Relaxed structures from a DFT study of Cr on Zr's site in HfZrO4 (P-1)

They can include metastable forms and reference structures, such as a clean host or a free molecule. Learned potentials proposed many of the starting structures, and made any amorphous part.

A periodic cell (CrHf12O48Zr11, charge +2), relaxed in r2SCAN:
72
Lattice="-6.0065 5.1987 -5.2178 -6.0416 -5.2094 -5.2139 -3.3502 0.0228 10.493" pbc="T T T"
O -8.73 -0.869 -7.07
Cr -10.071 0.202 -6.858
Hf -7.329 -2.45 -6.259
O -9.276 1.454 -6.081
O -10.871 -0.804 -5.675
O -6.27 1.266 -5.109
O -6.288 -3.912 -5.028
O -11.532 1.544 -4.802
O -8.156 -1.675 -4.49
O -8.152 3.426 -4.512
Hf -9.758 -2.861 -4.064
Hf -9.889 2.423 -3.993
Zr -6.927 -0.231 -3.676
Zr -12.069 -0.1 -3.664
Zr -6.904 4.885 -3.705
O -8.644 0.913 -3.411
O -10.497 -1.339 -2.819
O -5.354 3.756 -2.806
O -5.366 -1.441 -2.682
O -5.809 1.284 -2.468
O -10.919 1.362 -2.354
O -5.607 -4.024 -2.294
O -7.678 4.256 -1.86
O -2.547 -0.98 -1.819
O -12.775 -0.863 -1.773
O -7.674 -0.94 -1.822
Zr -9.326 0.223 -1.487
Zr -4.23 0.218 -1.495
Zr -14.481 0.234 -1.432
Hf -6.435 2.836 -1.133
Hf -6.448 -2.404 -0.987
O -8.12 1.742 -0.78
O -3.024 1.739 -0.79
O -8.149 -3.509 -0.719
O -10.049 -1.278 -0.123
O -4.908 -1.196 -0.061
O -10.432 1.297 0.192
O -5.323 1.418 0.151
O -7.106 3.55 0.743
O -12.351 -1.731 0.835
O -7.317 -1.605 0.799
Hf -8.956 -2.797 1.125
Hf -8.86 2.436 1.094
Zr -11.121 -0.212 1.481
Zr -6.052 -0.169 1.554
O -7.791 -4.259 1.904
O -12.927 0.779 1.88
O -7.755 0.948 1.874
O -2.546 0.929 1.864
O -9.53 3.836 2.546
O -9.692 -1.349 2.567
O -4.472 -1.327 2.555
O -10.09 -3.871 2.827
O -10.13 1.329 2.797
O -4.893 1.35 2.778
O -6.791 -0.9 3.447
Zr -8.492 0.231 3.766
Zr -3.337 0.236 3.767
Hf -5.579 2.83 4.135
Hf -5.592 -2.369 4.212
Hf -10.629 2.842 4.158
O -7.281 1.736 4.45
O -7.274 -3.496 4.545
O -9.144 3.926 5.122
O -9.125 -1.286 5.182
O -4.005 -1.26 5.158
O -4.464 1.3 5.393
O -6.322 -1.76 6.108
Hf -8.003 2.361 6.346
Hf -8.041 -2.799 6.407
Zr -5.119 -0.214 6.794
O -6.849 0.868 7.08

A periodic cell (CrHf12O48Zr11, atomic moments summing to 1.8 μB), relaxed in r2SCAN:
72
Lattice="-6.0065 5.1987 -5.2178 -6.0416 -5.2094 -5.2139 -3.3502 0.0228 10.493" pbc="T T T"
O -8.641 -0.884 -7.049
Cr -10.068 0.237 -6.934
Hf -7.365 -2.408 -6.289
Hf -7.356 2.795 -6.327
O -9.176 1.594 -6.086
O -10.897 -1.202 -5.32
O -6.276 -3.912 -5.077
O -6.26 1.277 -5.104
O -11.494 1.408 -4.929
O -8.124 3.431 -4.466
O -8.11 -1.721 -4.434
Hf -9.84 -2.774 -4.124
Hf -9.859 2.362 -4.092
Zr -12.014 -0.188 -3.69
Zr -6.913 -0.223 -3.684
O -8.635 0.883 -3.412
O -5.336 -1.385 -2.716
O -10.452 -1.348 -2.689
O -5.26 3.874 -2.732
O -5.803 1.378 -2.486
O -5.705 -3.938 -2.423
O -10.916 1.354 -2.411
O -12.776 -0.883 -1.764
O -7.618 -0.895 -1.781
O -2.535 -0.921 -1.812
O -7.64 4.3 -1.825
Zr -14.487 0.227 -1.466
Zr -9.311 0.237 -1.473
Zr -4.24 0.232 -1.509
Hf -6.383 2.891 -1.068
Hf -6.424 -2.436 -1.045
O -8.176 -3.477 -0.765
O -3.032 1.736 -0.803
O -8.127 1.755 -0.766
O -10.017 -1.268 -0.082
O -4.891 -1.256 -0.102
O -5.352 1.311 0.133
O -10.463 1.297 0.171
O -12.344 -1.712 0.844
O -7.255 -1.687 0.814
O -7.195 3.518 0.806
Hf -8.933 -2.812 1.124
Hf -8.887 2.413 1.108
Zr -11.113 -0.21 1.534
Zr -6.027 -0.209 1.533
Zr -0.89 -0.241 1.525
O -7.747 0.908 1.849
O -2.595 0.915 1.807
O -7.778 -4.303 1.856
O -12.829 0.913 1.876
O -4.453 -1.353 2.512
O -9.565 3.843 2.543
O -9.622 -1.354 2.562
O -4.922 1.368 2.749
O -10.086 -3.848 2.794
O -10.07 1.345 2.789
O -6.758 -0.885 3.452
Zr -3.339 0.244 3.711
Zr -8.466 0.244 3.765
Hf -5.571 -2.375 4.178
Hf -5.552 2.84 4.158
O -7.276 -3.482 4.504
O -7.272 1.752 4.468
O -4.006 -1.258 5.131
O -9.146 3.932 5.144
O -9.132 -1.265 5.161
O -4.464 1.3 5.372
O -6.33 -1.72 6.066
Hf -8.046 -2.797 6.381
Hf -8.022 2.416 6.362
Zr -5.13 -0.207 6.777
O -6.856 0.897 7.064

A periodic cell (CrHf12O48Zr11, charge -2, atomic moments summing to 3.5 μB), relaxed in r2SCAN:
72
Lattice="-6.0065 5.1987 -5.2178 -6.0416 -5.2094 -5.2139 -3.3502 0.0228 10.493" pbc="T T T"
O -8.494 -0.886 -7.011
Cr -10.181 0.126 -6.914
Hf -7.37 -2.373 -6.301
Hf -7.412 2.789 -6.278
O -9.091 1.796 -5.995
O -10.947 -1.283 -5.271
O -6.268 -3.933 -5.101
O -6.259 1.266 -5.088
O -11.504 1.394 -4.936
O -8.103 -1.754 -4.39
O -8.094 3.482 -4.385
Hf -9.807 2.348 -4.154
Hf -9.853 -2.782 -4.125
Zr -12.022 -0.195 -3.699
Zr -6.912 -0.244 -3.672
O -8.631 0.865 -3.382
O -5.38 3.77 -2.751
O -10.449 -1.351 -2.672
O -5.308 -1.375 -2.709
O -5.838 -3.874 -2.479
O -5.823 1.32 -2.461
O -10.925 1.334 -2.41
O -12.777 -0.869 -1.758
O -7.62 -0.903 -1.766
O -2.499 -0.847 -1.795
O -7.646 4.33 -1.768
Zr -14.513 0.226 -1.469
Zr -9.335 0.224 -1.46
Zr -4.241 0.229 -1.496
Hf -6.415 -2.453 -1.056
Hf -6.423 2.863 -1.058
O -8.201 -3.457 -0.776
O -8.146 1.741 -0.76
O -3.05 1.753 -0.801
O -10.044 -1.268 -0.064
O -4.902 -1.249 -0.098
O -5.369 1.286 0.142
O -10.476 1.297 0.171
O -7.254 -1.695 0.83
O -7.228 3.504 0.829
O -12.365 -1.737 0.856
Hf -8.936 -2.804 1.123
Hf -8.917 2.405 1.126
Zr -6.029 -0.225 1.536
Zr -0.867 -0.216 1.546
Zr -11.176 -0.211 1.59
O -7.796 -4.321 1.835
O -12.848 0.905 1.79
O -7.748 0.902 1.843
O -2.64 0.885 1.807
O -4.461 -1.358 2.511
O -9.537 -1.347 2.547
O -9.565 3.872 2.519
O -10.097 -3.826 2.776
O -10.048 1.372 2.789
O -4.947 1.378 2.755
O -6.746 -0.862 3.468
Zr -3.349 0.241 3.712
Zr -8.484 0.236 3.757
Hf -5.575 -2.384 4.172
Hf -5.57 2.843 4.174
O -7.308 -3.442 4.442
O -7.286 1.752 4.452
O -4.013 -1.26 5.126
O -9.12 3.944 5.147
O -9.135 -1.26 5.174
O -4.478 1.296 5.368
O -6.33 -1.719 6.069
Hf -8.046 -2.833 6.386
Hf -8.056 2.405 6.359
Zr -5.141 -0.206 6.775
O -6.875 0.892 7.06

A periodic cell (CrHf12O48Zr11, charge -1, atomic moments summing to 2.7 μB), relaxed in r2SCAN:
72
Lattice="-6.0065 5.1987 -5.2178 -6.0416 -5.2094 -5.2139 -3.3502 0.0228 10.493" pbc="T T T"
O -8.533 -0.884 -7.022
Cr -10.145 0.147 -6.953
Hf -7.367 -2.378 -6.306
Hf -7.421 2.763 -6.303
O -9.136 1.659 -6.05
O -10.904 -1.212 -5.316
O -6.266 -3.93 -5.094
O -6.247 1.269 -5.1
O -11.507 1.401 -4.94
O -8.096 -1.744 -4.405
O -8.108 3.443 -4.43
Hf -9.838 -2.778 -4.126
Hf -9.831 2.339 -4.141
Zr -12.017 -0.184 -3.689
Zr -6.909 -0.23 -3.686
O -8.628 0.873 -3.392
O -5.317 -1.361 -2.72
O -10.451 -1.349 -2.69
O -5.247 3.878 -2.718
O -5.8 -3.884 -2.466
O -5.808 1.389 -2.486
O -10.918 1.342 -2.415
O -12.781 -0.882 -1.763
O -7.613 -0.892 -1.775
O -2.518 -0.88 -1.8
O -7.628 4.316 -1.808
Zr -14.507 0.22 -1.465
Zr -9.316 0.237 -1.466
Zr -4.238 0.239 -1.51
Hf -6.417 -2.437 -1.061
Hf -6.393 2.888 -1.061
O -8.186 -3.467 -0.778
O -8.13 1.754 -0.76
O -3.041 1.754 -0.805
O -10.027 -1.267 -0.079
O -4.894 -1.248 -0.108
O -5.356 1.308 0.135
O -10.466 1.296 0.176
O -12.348 -1.718 0.839
O -7.252 -1.689 0.818
O -7.199 3.514 0.815
Hf -8.93 -2.81 1.119
Hf -8.897 2.41 1.123
Zr -6.019 -0.221 1.532
Zr -0.873 -0.218 1.527
Zr -11.135 -0.214 1.57
O -7.733 0.912 1.849
O -2.616 0.892 1.792
O -7.782 -4.306 1.851
O -12.862 0.888 1.871
O -4.452 -1.361 2.504
O -9.564 -1.346 2.541
O -9.567 3.856 2.531
O -4.923 1.372 2.748
O -10.088 -3.833 2.783
O -10.049 1.36 2.781
O -6.748 -0.88 3.46
Zr -3.341 0.238 3.707
Zr -8.468 0.242 3.758
Hf -5.57 -2.383 4.173
Hf -5.553 2.843 4.159
O -7.281 -3.479 4.491
O -7.266 1.748 4.466
O -4.004 -1.261 5.125
O -9.126 -1.267 5.161
O -9.138 3.928 5.155
O -4.467 1.295 5.367
O -6.321 -1.731 6.074
Hf -8.049 -2.814 6.387
Hf -8.029 2.42 6.354
Zr -5.132 -0.207 6.777
O -6.859 0.9 7.058

A periodic cell (CrHf12O48Zr11, charge +1, atomic moments summing to 0.9 μB), relaxed in r2SCAN:
72
Lattice="-6.0065 5.1987 -5.2178 -6.0416 -5.2094 -5.2139 -3.3502 0.0228 10.493" pbc="T T T"
O -8.676 -0.918 -7.059
Cr -10.052 0.214 -6.88
Hf -7.358 -2.43 -6.274
O -9.244 1.452 -6.089
O -10.879 -1.024 -5.511
O -6.286 -3.915 -5.051
O -6.269 1.275 -5.102
O -11.503 1.492 -4.867
O -8.124 -1.704 -4.452
O -8.146 3.427 -4.499
Hf -9.804 -2.809 -4.109
Hf -9.89 2.419 -4.015
Zr -6.931 -0.22 -3.676
Zr -12.027 -0.143 -3.711
O -8.65 0.907 -3.414
O -10.477 -1.337 -2.767
O -5.319 3.829 -2.78
O -5.354 -1.397 -2.695
O -5.801 1.343 -2.476
O -5.707 -3.958 -2.362
O -10.922 1.367 -2.374
O -2.551 -0.976 -1.818
O -12.776 -0.878 -1.786
O -7.65 -0.909 -1.8
O -7.678 4.279 -1.847
Zr -14.471 0.233 -1.457
Zr -9.321 0.238 -1.475
Zr -4.241 0.222 -1.498
Hf -6.394 2.893 -1.106
Hf -6.442 -2.42 -1.019
O -3.018 1.711 -0.789
O -8.126 1.752 -0.77
O -8.166 -3.494 -0.739
O -10.039 -1.274 -0.104
O -4.897 -1.226 -0.076
O -5.344 1.366 0.141
O -10.454 1.291 0.194
O -12.354 -1.718 0.833
O -7.292 -1.637 0.811
O -7.151 3.533 0.776
Hf -8.943 -2.811 1.122
Hf -8.87 2.426 1.092
Zr -0.902 -0.261 1.528
Zr -11.114 -0.228 1.515
Zr -6.051 -0.181 1.542
O -2.592 0.932 1.837
O -7.77 -4.273 1.881
O -12.928 0.785 1.914
O -7.765 0.928 1.872
O -4.473 -1.329 2.54
O -9.544 3.84 2.546
O -9.652 -1.351 2.561
O -10.084 -3.863 2.81
O -10.123 1.336 2.806
O -4.921 1.364 2.763
O -6.782 -0.895 3.461
Zr -3.35 0.248 3.743
Zr -8.485 0.235 3.774
Hf -5.573 2.839 4.14
Hf -5.594 -2.376 4.213
Hf -10.634 2.852 4.17
O -7.285 1.745 4.462
O -7.272 -3.507 4.555
O -9.142 3.935 5.13
O -9.129 -1.281 5.178
O -4.019 -1.26 5.151
O -4.469 1.296 5.385
O -6.332 -1.767 6.115
Hf -8.074 -2.801 6.411
Hf -8.014 2.39 6.36
Zr -5.132 -0.217 6.788
O -6.85 0.884 7.076

A periodic cell (CrHf12O48Zr11, charge +1, atomic moments summing to 0.9 μB), relaxed in r2SCAN:
72
Lattice="-6.0065 5.1987 -5.2178 -6.0416 -5.2094 -5.2139 -3.3502 0.0228 10.493" pbc="T T T"
O -8.721 -0.826 -6.984
Cr -10.09 0.328 -6.793
Hf -7.367 -2.405 -6.274
O -9.155 1.601 -6.067
O -10.877 -1.126 -5.432
O -6.287 -3.885 -5.068
O -6.265 1.294 -5.106
O -11.398 1.372 -5.021
O -8.124 3.453 -4.478
O -8.115 -1.701 -4.437
Hf -9.823 -2.781 -4.123
Hf -9.855 2.424 -4.056
Zr -12.02 -0.174 -3.71
Zr -6.92 -0.202 -3.681
O -8.641 0.915 -3.421
O -5.336 3.84 -2.766
O -5.351 -1.378 -2.705
O -10.465 -1.327 -2.734
O -5.803 1.354 -2.482
O -5.709 -3.927 -2.389
O -10.937 1.388 -2.43
O -12.769 -0.866 -1.779
O -7.642 -0.885 -1.786
O -2.536 -0.934 -1.814
O -7.666 4.312 -1.826
Zr -14.469 0.25 -1.468
Zr -4.237 0.236 -1.504
Zr -9.333 0.252 -1.485
Hf -6.399 2.894 -1.108
Hf -6.451 -2.4 -1.04
O -3.022 1.737 -0.8
O -8.143 1.768 -0.78
O -8.175 -3.465 -0.748
O -10.03 -1.254 -0.089
O -4.897 -1.243 -0.087
O -5.347 1.342 0.132
O -10.473 1.303 0.174
O -7.243 -1.687 0.825
O -7.162 3.519 0.791
O -12.359 -1.684 0.857
Hf -8.946 -2.795 1.127
Hf -8.881 2.428 1.095
Zr -11.136 -0.187 1.541
Zr -6.035 -0.18 1.541
Zr -0.895 -0.234 1.528
O -7.763 0.914 1.847
O -2.596 0.946 1.823
O -7.753 -4.268 1.856
O -12.903 0.877 1.983
O -4.456 -1.32 2.523
O -9.541 3.863 2.537
O -9.681 -1.33 2.571
O -10.071 -3.835 2.798
O -10.089 1.369 2.788
O -4.929 1.386 2.756
O -6.775 -0.882 3.458
Zr -3.348 0.263 3.726
Zr -8.474 0.258 3.764
Hf -5.583 -2.361 4.191
Hf -10.638 2.865 4.162
Hf -5.562 2.854 4.153
O -7.278 1.767 4.465
O -7.26 -3.497 4.552
O -4.016 -1.248 5.139
O -9.133 3.959 5.13
O -9.125 -1.257 5.17
O -4.469 1.314 5.38
O -6.332 -1.735 6.094
Hf -8.065 -2.775 6.393
Hf -8.021 2.417 6.367
Zr -5.128 -0.199 6.784
O -6.849 0.906 7.071

A periodic cell (CrHf12O48Zr11, atomic moments summing to 1.8 μB), relaxed in r2SCAN:
72
Lattice="-6.0065 5.1987 -5.2178 -6.0416 -5.2094 -5.2139 -3.3502 0.0228 10.493" pbc="T T T"
O -8.68 -0.838 -7.016
Cr -10.133 0.273 -6.849
Hf -7.388 -2.387 -6.294
Hf -7.371 2.8 -6.322
O -9.128 1.635 -6.045
O -10.907 -1.21 -5.321
O -6.291 -3.897 -5.087
O -6.26 1.286 -5.101
O -11.431 1.341 -5.04
O -8.125 3.448 -4.451
O -8.121 -1.713 -4.43
Hf -9.848 -2.775 -4.121
Hf -9.844 2.369 -4.112
Zr -12.025 -0.196 -3.695
Zr -6.92 -0.215 -3.687
O -8.637 0.893 -3.398
O -5.347 -1.379 -2.719
O -10.464 -1.341 -2.693
O -5.29 3.872 -2.724
O -5.816 1.376 -2.482
O -5.733 -3.928 -2.442
O -10.941 1.364 -2.445
O -12.789 -0.881 -1.772
O -7.635 -0.89 -1.781
O -2.537 -0.902 -1.812
O -7.651 4.312 -1.815
Zr -14.5 0.234 -1.471
Zr -9.332 0.243 -1.477
Zr -4.247 0.236 -1.508
Hf -6.441 -2.423 -1.057
Hf -6.403 2.888 -1.073
O -8.185 -3.47 -0.762
O -3.042 1.741 -0.8
O -8.145 1.757 -0.768
O -10.031 -1.259 -0.077
O -4.904 -1.26 -0.106
O -5.36 1.311 0.134
O -10.486 1.302 0.169
O -12.365 -1.688 0.849
O -7.244 -1.704 0.819
O -7.204 3.512 0.809
Hf -8.947 -2.801 1.124
Hf -8.902 2.416 1.109
Zr -6.032 -0.208 1.533
Zr -0.894 -0.229 1.527
Zr -11.151 -0.185 1.555
O -7.771 -4.288 1.85
O -7.756 0.907 1.844
O -2.605 0.924 1.811
O -12.851 0.951 1.946
O -4.458 -1.344 2.506
O -9.572 3.857 2.534
O -9.655 -1.335 2.559
O -10.085 -3.829 2.791
O -10.068 1.363 2.784
O -4.934 1.377 2.753
O -6.776 -0.89 3.447
Zr -3.349 0.248 3.712
Zr -8.473 0.256 3.763
Hf -5.58 -2.369 4.172
Hf -5.561 2.851 4.161
O -7.273 -3.497 4.519
O -7.274 1.756 4.473
O -4.018 -1.255 5.127
O -9.149 3.946 5.146
O -9.148 -1.255 5.154
O -4.472 1.307 5.374
O -6.345 -1.704 6.057
Hf -8.055 -2.794 6.378
Hf -8.036 2.426 6.366
Zr -5.142 -0.201 6.775
O -6.863 0.913 7.07

A periodic cell (CrHf12O48Zr11, charge -2, atomic moments summing to 3.4 μB), relaxed in r2SCAN:
72
Lattice="-6.0065 5.1987 -5.2178 -6.0416 -5.2094 -5.2139 -3.3502 0.0228 10.493" pbc="T T T"
O -8.478 -0.831 -6.953
Hf -7.362 -2.361 -6.296
Cr -10.041 0.178 -6.258
Hf -7.348 2.846 -6.276
O -9.041 1.85 -6.009
O -10.954 -1.345 -5.256
O -6.27 -3.924 -5.141
O -11.391 1.293 -5.063
O -6.254 1.29 -5.08
O -8.104 -1.747 -4.369
O -8.074 3.505 -4.375
Hf -9.839 -2.81 -4.104
Hf -9.778 2.406 -4.132
Zr -12.038 -0.207 -3.681
Zr -6.905 -0.226 -3.666
O -8.623 0.892 -3.382
O -10.451 -1.338 -2.673
O -5.286 -1.329 -2.695
O -5.412 3.758 -2.742
O -5.988 -3.746 -2.579
O -5.822 1.315 -2.448
O -10.938 1.363 -2.444
O -7.622 -0.877 -1.753
O -2.473 -0.816 -1.782
O -12.76 -0.838 -1.74
O -7.639 4.356 -1.736
Zr -9.356 0.236 -1.459
Zr -4.232 0.231 -1.485
Zr -14.507 0.259 -1.472
Hf -6.427 -2.429 -1.082
Hf -6.433 2.855 -1.074
O -8.208 -3.431 -0.776
O -8.165 1.756 -0.766
O -3.05 1.774 -0.798
O -10.04 -1.251 -0.058
O -4.892 -1.264 -0.087
O -5.367 1.27 0.147
O -10.492 1.312 0.163
O -7.221 3.492 0.849
O -12.353 -1.741 0.878
O -7.216 -1.731 0.856
Hf -8.948 -2.774 1.126
Hf -8.927 2.409 1.127
Zr -6.03 -0.218 1.545
Zr -11.255 -0.162 1.63
Zr -0.823 -0.177 1.578
O -7.778 -4.308 1.818
O -12.89 0.925 1.751
O -7.76 0.892 1.829
O -2.656 0.86 1.805
O -4.451 -1.342 2.526
O -9.552 3.892 2.527
O -9.549 -1.329 2.56
O -10.086 -3.802 2.76
O -10.047 1.409 2.79
O -4.949 1.391 2.764
O -6.74 -0.83 3.48
Zr -3.343 0.253 3.726
Zr -8.491 0.249 3.757
Hf -5.582 -2.365 4.182
Hf -5.566 2.85 4.189
O -7.322 -3.398 4.419
O -7.293 1.778 4.448
O -4.008 -1.246 5.14
O -9.143 -1.236 5.182
O -9.093 3.973 5.154
O -4.481 1.309 5.37
O -6.33 -1.697 6.074
Hf -8.064 -2.819 6.394
Hf -8.052 2.424 6.38
Zr -5.144 -0.188 6.778
O -6.871 0.91 7.071

A periodic cell (CrHf24O96Zr23, charge +2), relaxed in r2SCAN:
144
Lattice="4.2063 -10.4216 -5.2528 -4.2767 -10.3946 5.2606 -6.9153 -0.0147 -10.4522" pbc="T T T"
Zr -3.595 -10.696 -14.195
O -2.273 -9.237 -12.79
O -4.355 -11.331 -12.319
O -4.31 -6.125 -12.284
Cr -0.741 -10.226 -12.15
Hf -3.157 -12.79 -11.637
Hf -3.12 -7.636 -11.494
O -4.849 -13.872 -11.301
O -4.832 -8.718 -11.236
O -1.531 -11.222 -10.954
O -6.724 -16.915 -10.563
O -6.705 -11.7 -10.586
O -6.724 -6.502 -10.572
O -6.695 -1.299 -10.616
O -2.029 -14.241 -10.362
O -2.201 -8.898 -10.083
O -3.797 -12.118 -9.734
O -3.962 -6.865 -9.689
O -3.923 -17.389 -9.649
Hf -5.637 -18.438 -9.358
Hf -5.582 -13.217 -9.407
Hf -5.638 -8.007 -9.373
Hf -5.592 -2.842 -9.409
Hf -0.557 -8.008 -9.279
Zr -2.731 -15.834 -8.954
Zr -2.719 -5.422 -8.95
Zr -7.863 -15.856 -8.925
Zr -7.836 -10.644 -8.94
Zr -2.744 -10.535 -8.944
Zr -7.842 -5.431 -8.94
O -4.434 -14.734 -8.675
O 0.68 -9.518 -8.69
O -4.471 -9.504 -8.622
O -4.416 -4.306 -8.647
O -1.162 -11.772 -8.097
O -6.235 -11.779 -7.979
O -6.249 -1.43 -8.04
O -6.306 -17.054 -7.938
O -6.254 -6.561 -7.949
O -1.143 -6.574 -7.94
O -6.738 -14.285 -7.732
O -1.621 -14.292 -7.729
O -6.772 -9.056 -7.717
O -6.748 -3.89 -7.732
O -1.594 -9.067 -7.636
O -3.5 -16.592 -7.08
O 1.669 -11.342 -7.104
O -8.556 -11.303 -7.03
O -3.44 -11.277 -7.039
O -8.573 -6.098 -7.016
O -3.435 -6.079 -7.021
Zr -0.022 -10.204 -6.753
Zr -5.162 -4.976 -6.757
Zr -5.19 -15.407 -6.745
Zr -5.175 -10.181 -6.747
Hf -2.289 -12.803 -6.354
Hf -2.227 -17.986 -6.346
Hf -7.391 -12.821 -6.333
Hf -7.396 -7.589 -6.315
Hf -2.265 -7.588 -6.28
O -4.225 -19.375 -6.109
O -3.958 -3.423 -6.052
O -9.103 -13.892 -6.038
O -3.98 -13.913 -6.035
O -9.085 -8.702 -5.983
O -3.982 -8.664 -6.012
O 1.185 -8.723 -6.03
O -0.734 -16.916 -5.368
O -0.727 -11.711 -5.397
O -5.831 -16.862 -5.315
O -5.816 -11.697 -5.35
O -0.682 -6.477 -5.337
O -5.835 -6.447 -5.325
O -1.182 -14.358 -5.122
O -6.311 -14.325 -5.106
O -6.299 -9.129 -5.107
O -1.15 -9.136 -5.083
O -1.166 -3.906 -5.14
O -3.095 -17.404 -4.535
O 2.092 -12.131 -4.484
O 2.116 -6.924 -4.481
O -3.014 -1.686 -4.507
O -3.043 -12.157 -4.438
O -8.144 -12.146 -4.435
O -3.014 -6.938 -4.4
Hf 0.379 -13.236 -4.164
Hf -4.739 -13.247 -4.142
Hf -4.723 -8.018 -4.135
Hf 0.427 -8.04 -4.143
Hf -4.638 -2.861 -4.106
Zr -6.925 -10.647 -3.78
Zr -1.867 -15.87 -3.731
Zr -1.841 -10.642 -3.721
Zr -1.77 -5.444 -3.698
O 1.556 -14.732 -3.451
O -3.583 -14.767 -3.44
O -8.725 -9.633 -3.396
O -3.599 -9.548 -3.423
O 1.64 -9.484 -3.405
O -3.506 -4.314 -3.416
O -0.256 -11.77 -2.762
O -0.272 -16.979 -2.744
O -5.482 -11.772 -2.7
O -5.351 -6.57 -2.702
O -0.218 -6.58 -2.733
O -0.753 -19.479 -2.479
O -5.86 -14.269 -2.48
O -0.764 -14.277 -2.51
O -5.934 -9.075 -2.472
O -0.727 -9.069 -2.495
O -0.7 -3.864 -2.523
O -2.597 -16.549 -1.843
O -7.877 -11.261 -1.85
O -2.57 -11.303 -1.806
O -2.527 -6.085 -1.798
Zr -4.278 -15.397 -1.502
Zr 0.835 -15.388 -1.535
Zr -4.276 -10.189 -1.501
Zr 0.861 -10.175 -1.534
Zr -4.241 -4.975 -1.487
Zr 0.893 -5.005 -1.536
Hf -1.389 -18.009 -1.075
Hf -1.368 -12.802 -1.097
Hf -1.367 -7.603 -1.085
Hf -1.335 -2.398 -1.113
Hf -6.472 -12.846 -1.046
O -3.089 -13.888 -0.799
O -3.099 -8.674 -0.797
O -3.06 -3.469 -0.802
O -4.941 -11.682 -0.108
O -0.245 -14.324 0.109
O -5.429 -9.118 0.125
O -0.269 -9.123 0.11
O -0.247 -3.929 0.094
O -0.288 -19.526 0.183
O -2.119 -12.144 0.797
O -2.128 -6.942 0.809
Hf -3.826 -13.214 1.104
Hf -3.822 -8.029 1.116
Zr -6.072 -10.611 1.543
O -2.67 -14.733 1.801
O -2.658 -9.532 1.809
O -4.484 -11.76 2.5
Zr -3.366 -10.189 3.73
